Relaxed structures: P63/mmc CuScO2(11-20) on Fm-3m CaS(100)

1 cell of CuScO2(11-20) on 4 of CaS(100), with [1-100] along [001]; the film is strained by +2.2% and −0.1% in the plane and −0.5% along its normal. The learned potential PET-MAD placed the film on the substrate, for up to three pairs of terminations. DFT then relaxed up to 6 Å on each side of the interface, with the rest of the substrate held and the rest of the film rigid, and the same atoms of each slab alone.

The interface (28 Ca, 24 Cu, 48 O, 28 S and 24 Sc atoms), relaxed in r2SCAN+rVV10:
152
Lattice="4.0193 4.0193 0 -8.0386 8.0386 0 0 0 50.4" pbc="T T F"
S -2.006 2.008 6.746
S -6.026 6.027 6.746
S -2.006 6.027 6.746
S -6.026 10.046 6.746
Ca -4.016 4.017 6.827
Ca 0.003 4.017 6.827
Ca -8.035 8.036 6.827
Ca -4.016 8.036 6.827
S 0 -0.001 9.62
Ca -2.007 2.009 9.586
S -4.019 4.019 9.62
S 0 4.019 9.62
Ca -6.027 6.028 9.586
Ca -2.007 6.028 9.586
S -4.019 8.038 9.62
Ca -6.027 10.047 9.586
Ca 0 0 12.443
S -2.01 2.01 12.443
S 2.01 2.01 12.443
Ca -4.019 4.019 12.443
Ca 0 4.019 12.443
S -6.029 6.029 12.443
S -2.01 6.029 12.443
Ca -4.019 8.039 12.443
S 0 0 15.285
Ca -2.01 2.01 15.285
Ca 2.01 2.01 15.285
S -4.019 4.019 15.285
S 0 4.019 15.285
Ca -6.029 6.029 15.285
Ca -2.01 6.029 15.285
S -4.019 8.039 15.285
Ca 0 0 18.127
S -2.01 2.01 18.127
S 2.01 2.01 18.127
Ca -4.019 4.019 18.127
Ca 0 4.019 18.127
S -6.029 6.029 18.127
S -2.01 6.029 18.127
Ca -4.019 8.039 18.127
Ca 2.013 2.012 20.933
S 0.03 4.048 20.935
Ca -2.006 6.031 20.933
S -4.041 8.015 20.936
S 0.004 0.002 21.002
Ca -1.98 2.038 20.978
S -4.015 4.022 21.002
Ca -2.032 10.025 20.979
Ca 0.077 4.094 23.647
Ca -4.082 7.973 23.648
S 2.017 2.016 23.779
S -1.902 2.114 23.782
S -2 6.035 23.779
S -2.102 9.953 23.785
Ca -4.01 4.025 24.193
Ca -8.029 8.045 24.193
O 2.61 3.994 26.25
Cu 1.337 5.348 26.234
O -0.019 6.619 26.25
Cu -5.324 6.726 26.24
O -3.973 5.451 26.251
Sc -1.997 6.037 26.349
O -6.596 8.078 26.252
Sc -6.015 10.056 26.349
Sc -4.003 4.025 27.733
Sc -8.022 8.045 27.733
O 0.624 2.078 27.808
Cu -0.624 3.387 27.845
O -1.933 4.635 27.807
O -2.056 7.437 27.809
Cu -3.368 8.682 27.846
O -4.613 9.994 27.808
O 2.639 4.061 29.389
O -4.037 5.423 29.389
Cu 1.341 5.351 29.366
Sc -1.993 6.036 29.432
O 0.052 6.649 29.389
Cu -5.324 6.724 29.366
O -6.626 8.011 29.389
Sc -6.013 10.055 29.432
O 0.631 2.061 30.986
Cu -0.652 3.357 30.99
Sc -4.002 4.027 30.968
O -1.947 4.641 30.985
O -2.038 7.431 30.986
Sc -8.024 8.045 30.968
Cu -3.337 8.71 30.989
O -4.618 10.009 30.985
O 2.644 4.065 32.574
O -4.044 5.416 32.574
Cu 1.358 5.367 32.574
Sc -1.991 6.036 32.574
Cu -5.335 6.714 32.572
O 0.061 6.657 32.574
O -6.633 8.002 32.573
Sc -6.012 10.052 32.574
O 0.634 2.055 34.173
Cu -0.652 3.357 34.172
Sc -4 4.027 34.172
O -1.949 4.648 34.173
O -2.035 7.425 34.172
Sc -8.021 8.042 34.172
Cu -3.325 8.723 34.171
O -4.623 10.011 34.172
O 2.644 4.065 35.771
O -4.044 5.416 35.771
Cu 1.358 5.367 35.771
Sc -1.991 6.036 35.771
Cu -5.335 6.714 35.769
O 0.061 6.657 35.771
O -6.633 8.002 35.77
Sc -6.012 10.052 35.771
O 0.634 2.055 37.37
Cu -0.652 3.357 37.369
Sc -4 4.027 37.369
O -1.949 4.648 37.37
O -2.035 7.425 37.369
Sc -8.021 8.042 37.369
Cu -3.325 8.723 37.368
O -4.623 10.011 37.369
O 2.644 4.065 38.968
O -4.044 5.416 38.968
Cu 1.358 5.367 38.968
Sc -1.991 6.036 38.968
Cu -5.335 6.714 38.966
O 0.061 6.657 38.968
O -6.633 8.002 38.967
Sc -6.012 10.052 38.968
Sc -4.001 4.026 40.497
Sc -8.022 8.042 40.496
O 0.637 2.051 40.554
Cu -0.665 3.343 40.575
O -1.956 4.648 40.553
O -2.029 7.424 40.553
Cu -3.317 8.729 40.571
O -4.625 10.016 40.552
O 2.634 4.074 42.128
O -4.052 5.427 42.129
Cu 1.395 5.403 42.069
O 0.067 6.644 42.126
Cu -5.38 6.666 42.071
O -6.623 7.992 42.124
Sc -1.991 6.034 42.261
Sc -6.013 10.051 42.26
Cu -0.771 3.236 43.526
Sc -4.002 4.023 43.541
Sc -8.021 8.04 43.54
Cu -3.206 8.839 43.525
O 0.504 1.949 43.66
O -2.057 4.514 43.662
O -1.928 7.554 43.662
O -4.492 10.115 43.66

The strained slab of P63/mmc CuScO2(11-20) alone (24 Cu, 48 O and 24 Sc atoms), relaxed in r2SCAN+rVV10:
96
Lattice="4.0193 4.0193 0 -8.0386 8.0386 0 0 0 30.72" pbc="T T F"
O 2.512 3.96 6.67
O -3.93 5.556 6.669
O -0.046 6.523 6.67
O -6.493 8.114 6.67
Cu 1.222 5.23 6.788
Sc -1.988 6.04 6.797
Cu -5.199 6.847 6.787
Sc -6.009 10.056 6.796
Sc -3.998 4.03 8.059
Sc -8.02 8.047 8.059
O 0.627 2.071 8.211
O -1.936 4.637 8.211
O -2.041 7.442 8.211
O -4.607 10.004 8.211
Cu -0.598 3.41 8.284
Cu -3.382 8.665 8.283
Cu 1.342 5.351 9.742
Cu -5.319 6.728 9.744
O 2.647 4.064 9.77
O -4.034 5.422 9.77
Sc -1.988 6.04 9.838
O 0.057 6.657 9.77
O -6.627 8.011 9.77
Sc -6.01 10.057 9.838
Sc -3.998 4.03 11.343
Sc -8.02 8.048 11.343
O 0.634 2.064 11.379
Cu -0.646 3.362 11.376
O -1.943 4.644 11.378
O -2.033 7.435 11.379
Cu -3.333 8.713 11.377
O -4.613 10.012 11.378
O 2.648 4.068 12.963
O -4.04 5.419 12.963
Cu 1.362 5.37 12.963
Sc -1.987 6.04 12.963
Cu -5.33 6.717 12.961
O 0.065 6.661 12.963
O -6.628 8.005 12.962
Sc -6.008 10.055 12.962
O 0.638 2.058 14.562
Cu -0.648 3.36 14.561
Sc -3.996 4.03 14.561
O -1.945 4.651 14.561
O -2.031 7.429 14.561
Sc -8.017 8.046 14.561
Cu -3.321 8.727 14.56
O -4.619 10.015 14.56
O 2.648 4.068 16.16
O -4.04 5.419 16.16
Cu 1.362 5.37 16.16
Sc -1.987 6.04 16.16
Cu -5.33 6.717 16.158
O 0.065 6.661 16.16
O -6.628 8.005 16.159
Sc -6.008 10.055 16.159
O 0.638 2.058 17.759
Cu -0.648 3.36 17.758
Sc -3.996 4.03 17.758
O -1.945 4.651 17.759
O -2.031 7.429 17.758
Sc -8.017 8.046 17.758
Cu -3.321 8.727 17.757
O -4.619 10.015 17.757
O 2.648 4.068 19.357
O -4.04 5.419 19.357
Cu 1.362 5.37 19.357
Sc -1.987 6.04 19.357
Cu -5.33 6.717 19.355
O 0.065 6.661 19.357
O -6.628 8.005 19.356
Sc -6.008 10.055 19.357
O 0.642 2.055 20.943
Sc -3.997 4.03 20.886
O -1.952 4.652 20.942
O -2.024 7.428 20.942
Sc -8.018 8.046 20.885
O -4.621 10.019 20.941
Cu -0.661 3.346 20.964
Cu -3.313 8.732 20.96
O 2.638 4.077 22.516
O -4.048 5.43 22.518
Cu 1.4 5.406 22.458
O 0.071 6.647 22.515
Cu -5.376 6.669 22.46
O -6.618 7.995 22.513
Sc -1.987 6.037 22.649
Sc -6.008 10.054 22.648
Cu -0.767 3.239 23.915
Sc -3.997 4.027 23.93
Sc -8.017 8.044 23.929
Cu -3.201 8.842 23.914
O 0.508 1.952 24.048
O -4.488 10.118 24.049
O -2.052 4.518 24.051
O -1.923 7.558 24.051
